Relaxed structures: Fm-3m ScN(100) on P42/mnm ZnF2(100)

3 cells of ScN(100) on 2 of ZnF2(100), with [011] along [001]; the film is strained by −1.6% and −2.0% in the plane and +1.1% along its normal. The learned potential PET-MAD placed the film on the substrate, for up to three pairs of terminations. DFT then relaxed up to 6 Å on each side of the interface, with the rest of the substrate held and the rest of the film rigid, and the same atoms of each slab alone.

The interface (32 F, 30 N, 30 Sc and 16 Zn atoms), relaxed in r2SCAN+rVV10:
108
Lattice="3.132 0 0 0 9.3659 0 0 0 53.76" pbc="T T F"
F 3.129 1.724 6.596
F 3.129 6.408 6.596
Zn 1.564 2.306 7.57
Zn 1.564 6.989 7.57
F 3.131 3.37 8.446
F 3.131 8.053 8.446
F 1.568 0.973 9.06
F 1.568 5.656 9.06
Zn 0.001 0.006 9.945
Zn 0.001 4.689 9.945
F 1.568 3.748 10.848
F 1.568 8.43 10.848
F 0 1.41 11.383
F 0 6.093 11.383
Zn 1.566 2.341 12.289
Zn 1.566 7.024 12.289
F 0 3.265 13.213
F 0 7.948 13.213
F 1.566 0.923 13.707
F 1.566 5.606 13.707
Zn 0 0 14.631
Zn 0 4.683 14.631
F 1.566 3.76 15.554
F 1.566 8.443 15.554
F 0 1.418 16.049
F 0 6.101 16.049
Zn 1.566 2.341 16.972
Zn 1.566 7.024 16.972
F 0 3.265 17.896
F 0 7.948 17.896
F 1.566 0.923 18.39
F 1.566 5.606 18.39
Zn 0 0 19.314
Zn 0 4.683 19.314
F 1.566 8.412 20.21
F 1.566 3.796 20.271
F 0 1.496 20.623
F 3.131 6.035 20.826
Zn 1.566 2.314 21.65
Zn 1.565 7.066 21.662
F 1.566 0.6 22.691
F 0.001 3.155 22.666
F 3.131 7.683 22.663
Zn 0 0.108 24.001
F 1.567 4.898 24.464
F 1.567 2.061 24.613
F 1.566 8.419 24.637
Zn 0.001 3.599 24.667
N 0.001 3.567 26.682
Sc 1.567 5.195 26.718
N 0.001 0.433 26.756
Sc 1.567 1.947 26.765
N 0.001 6.683 26.84
Sc 1.567 8.218 26.754
Sc 0.001 0.428 29.003
N 1.567 2.006 28.975
Sc 0.001 3.57 28.98
N 1.567 5.109 28.984
Sc 0.001 6.683 29.006
N 1.567 8.251 29.018
N 0.001 0.445 31.264
Sc 1.567 2.002 31.259
N 0.001 3.56 31.251
Sc 1.567 5.121 31.26
N 0.001 6.68 31.275
Sc 1.567 8.244 31.265
Sc 0.001 0.44 33.524
N 1.567 2.001 33.524
Sc 0.001 3.562 33.524
N 1.567 5.123 33.524
Sc 0.001 6.684 33.524
N 1.567 8.245 33.524
N 0.001 0.44 35.799
Sc 1.567 2.001 35.799
N 0.001 3.562 35.799
Sc 1.567 5.123 35.799
N 0.001 6.684 35.799
Sc 1.567 8.245 35.799
Sc 0.001 0.44 38.075
N 1.567 2.001 38.075
Sc 0.001 3.562 38.075
N 1.567 5.123 38.075
Sc 0.001 6.684 38.075
N 1.567 8.245 38.075
N 0.001 0.44 40.351
Sc 1.567 2.001 40.351
N 0.001 3.562 40.351
Sc 1.567 5.123 40.351
N 0.001 6.684 40.351
Sc 1.567 8.245 40.351
Sc 0.001 0.44 42.626
N 1.567 2.001 42.626
Sc 0.001 3.562 42.626
N 1.567 5.123 42.626
Sc 0.001 6.684 42.626
N 1.567 8.245 42.626
N 0 0.439 44.876
Sc 1.568 2.001 44.859
N 0 3.561 44.876
Sc 1.568 5.123 44.859
N 0 6.683 44.876
Sc 1.568 8.245 44.859
Sc 0.001 0.438 47.057
N 1.567 2 47.081
Sc 0.001 3.56 47.057
N 1.567 5.122 47.081
Sc 0.001 6.682 47.057
N 1.567 8.244 47.081

The strained slab of Fm-3m ScN(100) alone (30 N and 30 Sc atoms), relaxed in r2SCAN+rVV10:
60
Lattice="3.132 0 0 0 9.3659 0 0 0 33.6" pbc="T T F"
N 0.001 0.466 6.633
Sc 1.567 2.026 6.637
N 0.001 3.588 6.633
Sc 1.567 5.149 6.637
N 0.001 6.71 6.633
Sc 1.567 8.271 6.637
Sc 0.001 0.466 8.845
N 1.567 2.027 8.838
Sc 0.001 3.588 8.845
N 1.567 5.149 8.838
Sc 0.001 6.71 8.845
N 1.567 8.271 8.838
N 0.001 0.466 11.109
Sc 1.567 2.027 11.109
N 0.001 3.588 11.109
Sc 1.567 5.149 11.109
N 0.001 6.71 11.109
Sc 1.567 8.271 11.109
Sc 0.001 0.466 13.366
N 1.567 2.027 13.366
Sc 0.001 3.588 13.366
N 1.567 5.149 13.366
Sc 0.001 6.71 13.366
N 1.567 8.271 13.366
N 0.001 0.466 15.642
Sc 1.567 2.027 15.642
N 0.001 3.588 15.642
Sc 1.567 5.149 15.642
N 0.001 6.71 15.642
Sc 1.567 8.271 15.642
Sc 0.001 0.466 17.918
N 1.567 2.027 17.918
Sc 0.001 3.588 17.918
N 1.567 5.149 17.918
Sc 0.001 6.71 17.918
N 1.567 8.271 17.918
N 0.001 0.466 20.193
Sc 1.567 2.027 20.193
N 0.001 3.588 20.193
Sc 1.567 5.149 20.193
N 0.001 6.71 20.193
Sc 1.567 8.271 20.193
Sc 0.001 0.466 22.469
N 1.567 2.027 22.469
Sc 0.001 3.588 22.469
N 1.567 5.149 22.469
Sc 0.001 6.71 22.469
N 1.567 8.271 22.469
N 0 0.465 24.718
Sc 1.569 2.026 24.702
N 0 3.587 24.718
Sc 1.569 5.149 24.702
N 0 6.709 24.718
Sc 1.569 8.27 24.702
Sc 0.001 0.464 26.9
N 1.567 2.026 26.924
Sc 0.001 3.586 26.9
N 1.567 5.148 26.924
Sc 0.001 6.708 26.9
N 1.567 8.27 26.924
